Relaxed structures: R-3c GaF3(10-14) on F-43m CuI(110)

3 cells of GaF3(10-14) on 4 of CuI(110), with [3-2-1-1] along [1-10]; the film is strained by +1.2% and −2.7% in the plane and −0.1% along its normal. The learned potential PET-MAD placed the film on the substrate, for up to three pairs of terminations. DFT then relaxed up to 6 Å on each side of the interface, with the rest of the substrate held and the rest of the film rigid, and the same atoms of each slab alone.

The interface (36 Cu, 126 F, 42 Ga and 36 I atoms), relaxed in r2SCAN+rVV10:
240
Lattice="8.4643 0 0 0 11.9703 0 0 0 50.4" pbc="T T F"
I 2.1 1.431 6.737
I 6.332 1.431 6.737
I 2.1 7.417 6.737
I 6.332 7.417 6.737
Cu 4.214 0.667 7.928
Cu 8.446 0.667 7.928
Cu 4.214 6.653 7.928
Cu 8.446 6.653 7.928
Cu 2.138 2.717 8.919
Cu 6.37 2.717 8.919
Cu 2.138 8.703 8.919
Cu 6.37 8.703 8.919
I 0.013 4.346 9.052
I 4.246 4.346 9.052
I 0.013 10.332 9.052
I 4.246 10.332 9.052
Cu 0.006 5.941 11.053
Cu 4.238 5.941 11.053
Cu 0.006 11.926 11.053
Cu 4.238 11.926 11.053
I 2.12 1.448 11.175
I 6.353 1.448 11.175
I 2.12 7.434 11.175
I 6.353 7.434 11.175
Cu 2.116 2.993 13.249
Cu 6.348 2.993 13.249
I 0 4.489 13.249
I 4.232 4.489 13.249
Cu 2.116 8.978 13.249
Cu 6.348 8.978 13.249
I 0 10.474 13.249
I 4.232 10.474 13.249
Cu 0 0 15.365
Cu 4.232 0 15.365
I 2.116 1.496 15.365
I 6.348 1.496 15.365
Cu 0 5.985 15.365
Cu 4.232 5.985 15.365
I 2.116 7.481 15.365
I 6.348 7.481 15.365
Cu 2.116 2.993 17.481
Cu 6.348 2.993 17.481
I 0 4.489 17.481
I 4.232 4.489 17.481
Cu 2.116 8.978 17.481
Cu 6.348 8.978 17.481
I 0 10.474 17.481
I 4.232 10.474 17.481
Cu 0.014 6.068 19.54
I 2.095 1.457 19.598
I 6.313 1.484 19.605
Cu 4.24 6.043 19.555
I 2.131 7.546 19.643
Cu 4.213 11.917 19.639
Cu 8.425 11.954 19.602
I 6.349 7.542 19.666
Cu 6.297 3.129 21.599
I 0.018 4.47 21.586
I 4.123 4.466 21.611
I 8.456 10.493 21.732
Cu 2.051 2.856 21.767
Cu 2.132 8.997 21.814
I 4.224 10.543 21.823
Cu 6.308 9.016 21.856
Cu 0.283 0.455 23.363
Cu 8.314 6.198 23.387
Cu 3.789 6.104 23.502
Cu 4.398 0.202 23.804
I 6.594 1.727 23.834
I 6.051 7.263 23.836
I 1.84 7.61 24.008
I 2.351 1.785 24.081
F 3.793 10.093 24.915
F 0.514 11.01 24.998
F 3.564 4.905 25.301
F 8.071 5.024 25.275
F 4.701 0.549 25.983
F 6.542 9.511 25.963
F 5.126 3.196 26.482
Ga 6.054 1.569 26.62
Ga 3.339 3.722 26.611
F 8.043 7.296 26.637
Ga 6.234 7.874 26.583
F 4.338 8.081 26.593
Ga 3.574 9.788 26.632
F 7.27 0.147 26.68
F 1.504 4.074 26.694
Ga 0.459 5.645 26.697
Ga 0.521 11.439 26.712
F 2.372 11.22 26.788
F 2.961 2.127 27.536
F 7.449 2.629 27.477
F 5.783 6.169 27.469
F 1.875 6.559 27.51
F 0.131 9.921 27.642
F 4.842 10.563 27.699
F 0.815 0.67 28.144
F 2.558 9.042 28.082
F 3.661 4.68 28.193
F 8.125 5.106 28.272
F 5.439 1.18 28.391
F 6.429 8.522 28.395
Ga 5.034 5.576 29.136
Ga 2.172 1.54 29.169
F 1.127 3.087 29.162
Ga 7.766 3.479 29.166
F 5.968 3.961 29.159
F 3.986 7.114 29.178
Ga 2.171 7.522 29.155
F 0.356 7.916 29.247
F 3.187 11.953 29.206
Ga 7.774 9.477 29.272
F 6.84 11.102 29.268
Ga 5.018 11.548 29.277
F 7.378 1.916 30.128
F 3.503 2.464 30.135
F 1.764 5.937 30.125
F 6.37 6.448 30.136
F 0.71 10.425 30.145
F 4.592 9.937 30.171
F 1.364 0.972 30.792
F 8.073 4.434 30.804
F 4.22 4.954 30.778
F 2.445 8.474 30.775
F 5.212 0.468 30.908
F 7.028 8.999 30.918
Ga 6.607 1.386 31.773
F 5.606 2.954 31.772
Ga 3.787 3.382 31.772
F 1.969 3.811 31.772
Ga 0.964 5.376 31.773
F 8.427 6.944 31.772
Ga 6.608 7.372 31.772
F 4.79 7.801 31.772
Ga 3.786 9.366 31.773
F 2.784 10.934 31.772
Ga 0.965 11.362 31.772
F 7.611 11.791 31.772
F 3.364 1.798 32.722
F 7.968 2.316 32.716
F 6.185 5.788 32.722
F 2.325 6.306 32.716
F 0.542 9.778 32.722
F 5.147 10.296 32.716
F 1.226 0.307 33.413
F 5.835 0.829 33.414
F 4.048 4.297 33.413
F 0.193 4.819 33.414
F 6.869 8.287 33.413
F 3.014 8.809 33.414
Ga 2.586 1.236 34.359
F 1.585 2.804 34.358
Ga 8.23 3.232 34.358
F 6.412 3.662 34.358
Ga 5.408 5.227 34.359
F 4.406 6.795 34.358
Ga 2.587 7.223 34.358
F 0.769 7.652 34.358
Ga 8.229 9.217 34.359
F 7.228 10.785 34.358
Ga 5.409 11.213 34.358
F 3.59 11.642 34.358
F 7.807 1.649 35.308
F 3.947 2.167 35.302
F 2.164 5.639 35.308
F 6.769 6.157 35.302
F 4.986 9.629 35.308
F 1.126 10.147 35.302
F 5.67 0.158 35.999
F 1.814 0.679 36
F 0.027 4.148 35.999
F 4.636 4.67 36
F 2.848 8.138 35.999
F 7.457 8.66 36
Ga 7.029 1.087 36.946
F 6.028 2.655 36.944
Ga 4.209 3.083 36.944
F 2.391 3.512 36.944
Ga 1.387 5.077 36.946
F 0.385 6.645 36.944
Ga 7.03 7.073 36.944
F 5.212 7.502 36.944
Ga 4.208 9.067 36.946
F 3.206 10.635 36.944
Ga 1.388 11.063 36.944
F 8.034 11.492 36.944
F 3.786 1.499 37.894
F 8.391 2.018 37.888
F 6.607 5.489 37.894
F 2.748 6.008 37.888
F 0.965 9.48 37.894
F 5.569 9.998 37.888
F 1.636 0.003 38.591
F 6.256 0.554 38.595
F 4.458 3.993 38.591
F 0.613 4.544 38.595
F 7.279 7.983 38.591
F 3.435 8.534 38.595
Ga 2.983 0.922 39.528
F 2.009 2.511 39.501
Ga 0.195 2.964 39.524
F 6.837 3.355 39.496
Ga 5.804 4.912 39.528
F 4.83 6.501 39.501
Ga 3.017 6.954 39.524
F 1.194 7.345 39.496
Ga 0.161 8.902 39.528
F 7.652 10.491 39.501
Ga 5.838 10.944 39.524
F 4.016 11.335 39.496
F 8.324 1.363 40.443
F 4.379 1.776 40.442
F 2.682 5.353 40.443
F 7.2 5.766 40.442
F 5.503 9.343 40.443
F 1.557 9.756 40.442
F 2.228 0.368 41.211
F 0.47 3.862 41.209
F 5.049 4.358 41.211
F 3.292 7.852 41.209
F 7.871 8.348 41.211
F 6.113 11.842 41.209
F 6.478 2.395 41.943
F 0.835 6.385 41.943
F 3.656 10.376 41.943
Ga 7.503 0.824 42.047
Ga 4.621 2.725 42.048
F 2.801 3.176 41.963
Ga 1.861 4.814 42.047
Ga 7.442 6.715 42.048
F 5.622 7.167 41.963
Ga 4.682 8.805 42.047
Ga 1.8 10.705 42.048
F 8.444 11.157 41.963
F 8.324 1.277 43.502
F 4.481 1.776 43.489
F 2.681 5.267 43.502
F 7.302 5.766 43.489
F 5.503 9.257 43.502
F 1.659 9.756 43.489

The strained slab of R-3c GaF3(10-14) alone (126 F and 42 Ga atoms), relaxed in r2SCAN+rVV10:
168
Lattice="8.4643 0 0 0 11.9703 0 0 0 32" pbc="T T F"
F 0.694 0.609 6.941
F 2.552 9.238 6.941
F 3.518 4.731 7.015
F 8.047 5.133 7.043
F 5.176 1.174 7.083
F 6.359 8.823 7.096
Ga 3.373 3.761 8.442
Ga 0.463 5.636 8.447
Ga 3.328 9.655 8.43
Ga 0.542 11.719 8.431
F 7.155 0.126 8.521
Ga 6.102 1.671 8.462
F 5.193 3.319 8.527
F 1.513 4.081 8.523
F 8 7.281 8.503
Ga 6.19 7.766 8.46
F 4.334 8.068 8.53
F 2.363 11.272 8.545
F 2.941 2.12 9.267
F 7.514 2.63 9.273
F 5.757 6.116 9.271
F 1.868 6.602 9.259
F 0.09 10.091 9.265
F 4.713 10.611 9.271
F 0.785 0.718 10.018
F 3.602 4.697 10.048
F 2.486 9.095 10.012
F 5.32 1.15 10.08
F 8.136 5.12 10.059
F 6.421 8.669 10.079
Ga 2.179 1.565 10.947
Ga 2.147 7.502 10.943
F 1.144 3.12 10.987
Ga 7.787 3.513 10.96
F 5.976 3.972 10.982
Ga 5.003 5.56 10.952
F 3.967 7.112 10.983
F 0.338 7.962 10.978
Ga 7.824 9.549 10.961
F 6.791 11.104 10.985
Ga 4.969 11.497 10.961
F 3.158 11.951 10.985
F 7.367 1.932 11.88
F 3.532 2.481 11.883
F 1.734 5.925 11.88
F 6.355 6.476 11.883
F 4.554 9.915 11.882
F 0.713 10.475 11.877
F 5.233 0.465 12.6
F 1.38 0.992 12.585
F 8.056 4.461 12.593
F 4.207 4.989 12.591
F 2.424 8.449 12.578
F 7.038 8.983 12.604
Ga 6.599 1.4 13.527
F 5.597 2.968 13.525
Ga 3.778 3.396 13.525
F 1.96 3.825 13.525
Ga 0.956 5.39 13.527
F 8.418 6.958 13.525
Ga 6.6 7.386 13.525
F 4.781 7.815 13.525
Ga 3.777 9.38 13.527
F 2.776 10.948 13.525
Ga 0.957 11.376 13.525
F 7.603 11.805 13.525
F 3.355 1.812 14.475
F 7.96 2.33 14.469
F 6.177 5.802 14.475
F 2.317 6.321 14.469
F 0.534 9.792 14.475
F 5.138 10.311 14.469
F 1.218 0.322 15.166
F 5.827 0.843 15.168
F 4.039 4.312 15.166
F 0.184 4.833 15.168
F 6.861 8.302 15.166
F 3.005 8.823 15.168
Ga 2.578 1.251 16.113
F 1.576 2.819 16.112
Ga 8.222 3.247 16.111
F 6.403 3.676 16.111
Ga 5.399 5.241 16.113
F 4.397 6.809 16.112
Ga 2.579 7.237 16.111
F 0.76 7.666 16.111
Ga 8.22 9.231 16.113
F 7.219 10.799 16.112
Ga 5.4 11.227 16.111
F 3.582 11.656 16.111
F 7.798 1.663 17.061
F 3.939 2.181 17.055
F 2.156 5.653 17.061
F 6.76 6.171 17.055
F 4.977 9.643 17.061
F 1.117 10.161 17.055
F 5.661 0.172 17.752
F 1.806 0.694 17.754
F 0.018 4.162 17.752
F 4.627 4.684 17.754
F 2.84 8.152 17.752
F 7.449 8.674 17.754
Ga 7.021 1.101 18.699
F 6.019 2.669 18.698
Ga 4.2 3.097 18.697
F 2.382 3.526 18.698
Ga 1.378 5.091 18.699
F 0.377 6.66 18.698
Ga 7.022 7.088 18.697
F 5.204 7.516 18.698
Ga 4.199 9.082 18.699
F 3.198 10.65 18.698
Ga 1.379 11.078 18.697
F 8.025 11.507 18.698
F 3.777 1.514 19.647
F 8.382 2.032 19.642
F 6.599 5.504 19.647
F 2.739 6.022 19.642
F 0.956 9.494 19.647
F 5.56 10.012 19.642
F 1.628 0.017 20.345
F 6.248 0.568 20.348
F 4.449 4.007 20.345
F 0.605 4.558 20.348
F 7.271 7.997 20.345
F 3.426 8.548 20.348
F 6.829 3.369 21.249
F 1.186 7.359 21.249
F 4.007 11.35 21.249
Ga 2.974 0.936 21.281
F 2 2.525 21.254
Ga 0.186 2.978 21.278
Ga 5.796 4.926 21.281
F 4.822 6.516 21.254
Ga 3.008 6.968 21.278
Ga 0.153 8.916 21.281
F 7.643 10.506 21.254
Ga 5.829 10.959 21.278
F 8.316 1.377 22.196
F 4.37 1.79 22.196
F 2.673 5.367 22.196
F 7.191 5.78 22.196
F 5.494 9.357 22.196
F 1.549 9.77 22.196
F 2.219 0.382 22.965
F 0.461 3.876 22.962
F 5.041 4.372 22.965
F 3.283 7.866 22.962
F 7.862 8.362 22.965
F 6.104 11.857 22.962
F 6.469 2.409 23.696
F 2.792 3.191 23.716
F 0.827 6.4 23.696
F 5.614 7.181 23.716
F 3.648 10.39 23.696
F 8.435 11.171 23.716
Ga 7.495 0.839 23.801
Ga 4.612 2.739 23.801
Ga 1.852 4.829 23.801
Ga 7.434 6.729 23.801
Ga 4.673 8.819 23.801
Ga 1.791 10.719 23.801
F 4.472 1.79 25.243
F 7.294 5.78 25.243
F 1.651 9.77 25.243
F 8.316 1.291 25.256
F 2.673 5.281 25.256
F 5.494 9.271 25.256
